Relaxed structures from a DFT study of the aqueous cleavage of the Si-Si bond of SiH2-SiH2 in the ring SiH2(SiH2)5 (a cluster model of amorphous silicon) by OH⁻; 3 further explicit waters

They can include metastable forms and fragments. Learned potentials proposed many of the starting structures.

The reactants' complex (19 H, 4 O and 6 Si atoms, charge -1, singlet), relaxed in B3LYP-D4 in a continuum of water:
29
pbc="F F F"
Si -0.634 -1.5 -1.314
Si 0.741 -1.672 0.581
Si 1.827 0.361 1.029
Si 3.107 0.977 -0.84
Si 1.675 1.232 -2.683
Si 0.663 -0.833 -3.154
O -0.692 0.044 3.919
O -1.772 2.343 -0.053
O -3.301 -1.494 1.433
O -2.317 0.848 2.03
H -1.698 -0.487 -1.092
H -1.292 -2.808 -1.587
H -0.031 -2.139 1.765
H 1.787 -2.693 0.292
H 2.686 0.231 2.239
H 0.827 1.431 1.282
H 4.1 -0.091 -1.141
H 3.857 2.237 -0.575
H 2.413 1.747 -3.869
H 0.617 2.221 -2.334
H 1.727 -1.845 -3.402
H -0.176 -0.742 -4.382
H -0.44 -0.855 3.667
H -0.897 2.076 -0.37
H -1.955 1.751 0.753
H -3.552 -1.456 0.499
H -2.93 -0.568 1.642
H -3.023 1.327 2.489
H -1.316 0.355 3.177

The products' complex (19 H, 4 O and 6 Si atoms, charge -1, singlet), relaxed in B3LYP-D4 in a continuum of water:
29
pbc="F F F"
Si -0.249 -0.147 -2.782
Si -1.442 1.749 -2.076
Si -1.677 1.827 0.26
Si -2.596 -0.187 1.037
Si 2.497 0.719 -0.175
Si 2.056 0.113 -2.415
O 1.733 -0.246 0.858
O 0.787 0.119 3.238
O -0.018 -2.572 3.074
O 0.858 -2.639 0.384
H -0.76 -1.326 -2.028
H -0.54 -0.391 -4.224
H -2.813 1.728 -2.662
H -0.767 2.983 -2.568
H -0.369 2.082 0.914
H -2.595 2.943 0.627
H -2.69 -0.206 2.52
H -3.967 -0.346 0.48
H 3.99 0.721 -0.003
H 2.102 2.161 -0.054
H 2.733 -1.163 -2.795
H 2.542 1.155 -3.369
H 1.208 -1.695 0.513
H 1.164 0.055 2.298
H 0.075 0.774 3.184
H 0.235 -2.704 2.133
H 0.196 -1.625 3.229
H 0.087 -2.54 -0.194
H -1.78 -1.344 0.596

An intermediate (19 H, 4 O and 6 Si atoms, charge -1, singlet), relaxed in B3LYP-D4 in a continuum of water:
29
pbc="F F F"
Si 0.118 -1.526 -1.605
Si 1.578 -0.831 -3.306
Si 2.996 0.822 -2.434
Si 1.665 2.415 -1.317
Si 0.425 1.493 0.759
Si -1.017 0.314 -0.672
O -3.082 0.733 2.78
O -0.373 0.815 2.267
O -3.193 -2.08 2.271
O -0.468 -1.874 2.443
H 0.896 -2.215 -0.533
H -0.855 -2.528 -2.132
H 2.307 -1.997 -3.887
H 0.743 -0.255 -4.401
H 3.901 1.305 -3.525
H 3.889 0.124 -1.457
H 0.928 3.087 -2.45
H 2.663 3.479 -0.92
H 1.765 0.939 1.128
H 0.155 2.915 1.131
H -2.272 -0.211 -0.054
H -1.447 1.185 -1.804
H -3.251 -0.222 2.632
H -2.119 0.825 2.579
H 0.051 1.125 3.083
H -3.488 -2.616 3.022
H -2.204 -2.103 2.313
H 0.068 -2.236 1.722
H -0.378 -0.883 2.367

An intermediate (19 H, 4 O and 6 Si atoms, charge -1, singlet), relaxed in B3LYP-D4 in a continuum of water:
29
pbc="F F F"
Si -0.497 -0.001 2.831
Si 0.437 -2.123 2.463
Si 0.671 -2.577 0.169
Si 1.843 -0.817 -0.882
Si 0.226 2.824 0.293
Si 0.972 1.744 2.241
O -2.355 0.094 -0.967
O -0.108 1.718 -0.909
O -0.551 1.633 -3.711
O -1.522 -1.02 -3.339
H -1.753 0.14 2.04
H -0.878 0.161 4.265
H 1.768 -2.135 3.14
H -0.404 -3.132 3.176
H -0.734 -2.688 -0.339
H 1.2 -3.98 0.089
H 2.218 -1.525 -2.176
H 3.161 -0.982 -0.144
H -1.048 3.535 0.577
H 1.214 3.832 -0.184
H 1.007 2.753 3.341
H 2.358 1.226 2.084
H -2.33 -0.47 -0.178
H 0.566 0.935 -0.943
H -0.384 1.818 -2.764
H -1.591 0.707 -0.861
H -0.854 0.699 -3.702
H -0.791 -1.631 -3.161
H -1.838 -0.737 -2.446
